Relaxed structures: Im-3m K(100) on C2/m Ni3Sn4(100)

3 cells of K(100) on 4 of Ni3Sn4(100), with [001] along [001]; the film is strained by +1.6% and −1.9% in the plane and +0.5% along its normal. The learned potential PET-MAD placed the film on the substrate, for up to three pairs of terminations. DFT then relaxed up to 6 Å on each side of the interface, with the rest of the substrate held and the rest of the film rigid, and the same atoms of each slab alone.

The interface (K15Ni24Sn32), relaxed in r2SCAN+rVV10:
71
Lattice="0 5.2005 0 -16.1625 0 0 0 0 35.84" pbc="T T F"
Sn -14.144 3.26 6.751
Sn -10.103 3.26 6.751
Sn -6.062 3.26 6.751
Sn -2.022 3.26 6.751
Ni -12.124 2.052 7.668
Ni -8.083 2.052 7.668
Ni -4.043 2.052 7.668
Ni -0.002 2.052 7.668
Sn -14.142 0.588 8.333
Sn -10.102 0.588 8.333
Sn -6.061 0.588 8.333
Sn -2.021 0.588 8.333
Sn -12.123 3.597 9.548
Sn -8.082 3.597 9.548
Sn -4.042 3.597 9.548
Sn -0.001 3.597 9.548
Ni -12.124 0.982 10.093
Ni -8.083 0.982 10.093
Ni -4.043 0.982 10.093
Ni -0.002 0.982 10.093
Ni -14.143 4.711 10.862
Ni -10.102 4.711 10.862
Ni -6.062 4.711 10.862
Ni -2.021 4.711 10.862
Sn -14.145 2.104 11.377
Sn -10.105 2.104 11.377
Sn -6.064 2.104 11.377
Sn -2.023 2.104 11.377
Sn -12.12 5.037 12.555
Sn -8.079 5.048 12.56
Sn -4.046 5.048 12.559
Sn -0.003 5.037 12.555
Ni -14.142 3.641 13.361
Ni -10.091 3.645 13.364
Ni -2.031 3.645 13.361
Ni -6.063 3.651 13.37
Sn -12.114 2.274 14.201
Sn -8.068 2.28 14.234
Sn -4.056 2.281 14.23
Sn -0.008 2.275 14.198
Sn -14.141 5.024 15.508
Sn -10.098 5.03 15.509
Sn -6.062 5.018 15.544
Sn -2.023 5.031 15.504
Ni -14.142 2.476 15.856
Ni -10.1 2.477 15.873
Ni -6.061 2.48 15.92
Ni -2.023 2.478 15.867
Ni -16.141 0.997 16.445
Ni -12.143 0.998 16.449
Ni -8.091 1.002 16.487
Ni -4.03 1.002 16.48
Sn -12.124 3.524 17.294
Sn -0.002 3.525 17.289
Sn -8.11 3.524 17.404
Sn -4.01 3.524 17.4
K -1.774 0.93 18.93
K -10.361 0.93 18.95
K -6.049 0.924 18.951
K -14.151 3.608 20.135
K -8.485 3.531 21.285
K -3.497 3.538 21.302
K -11.388 0.938 23.844
K -6.001 0.938 23.844
K -0.613 0.938 23.844
K -14.081 3.533 26.507
K -8.693 3.533 26.507
K -3.306 3.533 26.507
K -11.387 0.937 29.17
K -5.999 0.937 29.17
K -0.612 0.937 29.17

The strained slab of Im-3m K(100) alone (K15), relaxed in r2SCAN+rVV10:
15
Lattice="0 5.2005 0 -16.1625 0 0 0 0 24" pbc="T T F"
K -11.38 0.935 6.651
K -5.962 0.931 6.655
K -0.571 0.932 6.655
K -14.067 3.539 9.393
K -8.689 3.532 9.379
K -3.287 3.534 9.388
K -11.382 0.94 12.023
K -5.994 0.94 12.023
K -0.607 0.94 12.023
K -14.075 3.534 14.686
K -8.687 3.534 14.686
K -3.3 3.534 14.686
K -11.381 0.938 17.349
K -5.993 0.938 17.349
K -0.606 0.938 17.349

The interface (K15Ni24Sn32), relaxed in r2SCAN+rVV10:
71
Lattice="0 5.2005 0 -16.1625 0 0 0 0 35.84" pbc="T T F"
Sn -12.124 3.753 6.787
Sn -8.084 3.753 6.787
Sn -4.043 3.753 6.787
Sn -0.003 3.753 6.787
Ni -12.122 1.063 7.571
Ni -8.081 1.063 7.571
Ni -4.041 1.063 7.571
Ni 0 1.063 7.571
Ni -14.144 4.776 8.243
Ni -10.104 4.776 8.243
Ni -6.063 4.776 8.243
Ni -2.022 4.776 8.243
Sn -14.144 2.205 8.539
Sn -10.104 2.205 8.539
Sn -6.063 2.205 8.539
Sn -2.022 2.205 8.539
Sn -12.122 4.99 9.857
Sn -8.082 4.99 9.857
Sn -4.041 4.99 9.857
Sn -0.001 4.99 9.857
Ni -14.142 3.611 10.691
Ni -10.101 3.611 10.691
Ni -6.061 3.611 10.691
Ni -2.02 3.611 10.691
Sn -12.122 2.22 11.498
Sn -8.081 2.22 11.498
Sn -4.041 2.22 11.498
Sn 0 2.22 11.498
Sn -14.132 5.147 12.713
Sn -10.112 5.147 12.713
Sn -6.062 5.159 12.707
Sn -2.019 5.159 12.707
Ni -14.134 2.514 13.146
Ni -10.11 2.514 13.146
Ni -6.063 2.535 13.145
Ni -2.019 2.535 13.145
Ni -16.151 1.072 14.021
Ni -8.093 1.072 14.02
Ni -4.041 1.107 14.011
Ni -12.122 1.062 14.056
Sn -16.15 3.616 14.457
Sn -12.122 3.606 14.48
Sn -8.094 3.616 14.457
Sn -4.041 3.662 14.486
Sn -6.061 1.475 15.714
Sn -2.02 1.475 15.714
Sn -14.145 1.443 15.775
Sn -10.099 1.443 15.775
Ni -8.063 5.136 16.334
Ni -0.019 5.135 16.335
Ni -4.041 0.015 16.364
Ni -12.122 5.106 16.378
Sn -6.005 3.963 17.341
Sn -2.077 3.963 17.342
Sn -14.189 3.971 17.44
Sn -10.054 3.972 17.441
K -12.122 1.603 18.877
K -7.766 1.561 18.874
K -0.314 1.564 18.872
K -4.042 4.272 20.279
K -14.666 4.186 21.25
K -9.595 4.186 21.255
K -12.128 1.623 23.834
K -6.741 1.623 23.834
K -1.353 1.623 23.834
K -14.821 4.218 26.497
K -9.433 4.218 26.497
K -4.046 4.218 26.497
K -12.127 1.621 29.161
K -6.739 1.621 29.161
K -1.352 1.621 29.161

The interface (K15Ni24Sn32), relaxed in r2SCAN+rVV10:
71
Lattice="0 5.2005 0 -16.1625 0 0 0 0 35.84" pbc="T T F"
Sn -14.145 0.593 6.894
Sn -10.104 0.593 6.894
Sn -6.063 0.593 6.894
Sn -2.023 0.593 6.894
Sn -12.126 3.583 7.828
Sn -8.085 3.583 7.828
Sn -4.044 3.583 7.828
Sn -0.004 3.583 7.828
Ni -12.125 1.033 8.612
Ni -8.085 1.033 8.612
Ni -4.044 1.033 8.612
Ni -0.004 1.033 8.612
Ni -14.143 4.712 9.345
Ni -10.102 4.712 9.345
Ni -6.061 4.712 9.345
Ni -2.021 4.712 9.345
Sn -14.145 2.146 9.792
Sn -10.104 2.146 9.792
Sn -6.064 2.146 9.792
Sn -2.023 2.146 9.792
Sn -12.123 4.986 10.961
Sn -8.082 4.986 10.961
Sn -4.042 4.986 10.961
Sn -0.001 4.986 10.961
Ni -14.143 3.622 11.838
Ni -10.102 3.622 11.838
Ni -6.062 3.622 11.838
Ni -2.021 3.622 11.838
Sn -12.117 2.239 12.631
Sn -0.007 2.24 12.631
Sn -8.054 2.25 12.707
Sn -4.069 2.25 12.707
Sn -10.005 5.13 13.815
Sn -2.117 5.131 13.816
Sn -14.143 5.151 13.845
Sn -6.061 5.071 13.912
Ni -10.061 2.546 14.439
Ni -2.061 2.548 14.44
Ni -14.142 2.588 14.405
Ni -6.061 2.559 14.519
Ni -12.125 1.064 14.925
Ni 0.001 1.065 14.924
Ni -8.085 1.065 15.062
Ni -4.036 1.065 15.063
Sn -12.039 3.689 15.582
Sn -0.079 3.691 15.585
Sn -3.976 3.601 15.95
Sn -8.147 3.6 15.95
Sn -10.462 1.186 16.837
Sn -6.061 1.205 16.783
Sn -1.664 1.191 16.837
Ni -15.319 0.239 17.125
Ni -12.971 0.226 17.123
Sn -14.138 2.599 17.299
Ni -8.274 0.35 17.473
Ni -3.85 0.349 17.474
K -10.913 3.744 19.032
K -6.058 3.715 19.026
K -1.193 3.748 19.034
K -14.128 0.653 20.363
K -8.582 1.115 20.855
K -3.525 1.118 20.851
K -11.438 3.578 23.707
K -6.051 3.578 23.707
K -0.663 3.578 23.707
K -14.131 0.972 26.37
K -8.743 0.972 26.37
K -3.356 0.972 26.37
K -11.437 3.577 29.034
K -6.049 3.577 29.034
K -0.662 3.577 29.034
